Relaxed crystal structures

CsAgF5 (Cmmm), relaxed in r2SCAN:
{"group": "Cmmm", "cell": {"a": 4.243, "b": 9.168, "c": 6.466}, "sites": [["Cs", "2a", 0, 0, 0], ["Ag", "2c", 0.5, 0, 0.5], ["F", "2d", 0, 0, 0.5], ["F", "8n", 0, 0.3575, 0.2843]]}

K2Ag2F9 (C2/m), relaxed in r2SCAN:
{"group": "C2/m", "cell": {"a": 8.184, "b": 11.426, "c": 5.882, "beta": 132.18}, "sites": [["K", "4g", 0, 0.2434, 0], ["Ag", "2c", 0, 0, 0.5], ["Ag", "2d", 0, 0.5, 0.5], ["F", "2a", 0, 0, 0], ["F", "8j", 0.1591, 0.3843, 0.8183], ["F", "8j", 0.1838, 0.1189, 0.5399]]}

K2Ag2F9 (C2/m), relaxed in r2SCAN:
{"group": "I2/m", "cell": {"a": 7.262, "b": 11.366, "c": 5.478, "beta": 95.13}, "sites": [["K", "4g", 0, 0.2476, 0], ["Ag", "4i", 0.2828, 0, 0.8992], ["F", "2a", 0, 0, 0], ["F", "8j", 0.3449, 0.1196, 0.1398], ["F", "8j", 0.2241, 0.1211, 0.6646]]}

Cs4Ag2F11 (P4mm), relaxed in r2SCAN:
{"group": "P4mm", "cell": {"a": 6.286, "c": 9.276}, "sites": [["Ag", "1a", 0, 0, 0], ["Ag", "1b", 0.5, 0.5, 0.4832], ["Cs", "2c", 0.5, 0, 0.2418], ["Cs", "2c", 0.5, 0, 0.74], ["F", "1a", 0, 0, 0.2258], ["F", "1a", 0, 0, 0.7748], ["F", "1b", 0.5, 0.5, 0.7306], ["F", "4d", 0.2186, 0.2186, 0.0014], ["F", "4d", 0.2835, 0.2835, 0.4718]]}

Cs2AgF6 (Cmcm), relaxed in r2SCAN:
{"group": "Cmcm", "cell": {"a": 6.067, "b": 15.074, "c": 7.529}, "sites": [["Cs", "4c", 0, 0.4544, 0.25], ["Cs", "4c", 0, 0.7766, 0.25], ["Ag", "4c", 0, 0.1168, 0.25], ["F", "4c", 0, 0.2572, 0.25], ["F", "4c", 0, 0.9786, 0.25], ["F", "16h", 0.2298, 0.1183, 0.0724]]}

Cs2AgF6 (Cmcm), relaxed in PBEsol:
{"group": "Cmcm", "cell": {"a": 6.017, "b": 14.934, "c": 7.61}, "sites": [["Cs", "4c", 0, 0.4558, 0.25], ["Cs", "4c", 0, 0.778, 0.25], ["Ag", "4c", 0, 0.1182, 0.25], ["F", "4c", 0, 0.26, 0.25], ["F", "4c", 0, 0.9785, 0.25], ["F", "16h", 0.2316, 0.1197, 0.0741]]}
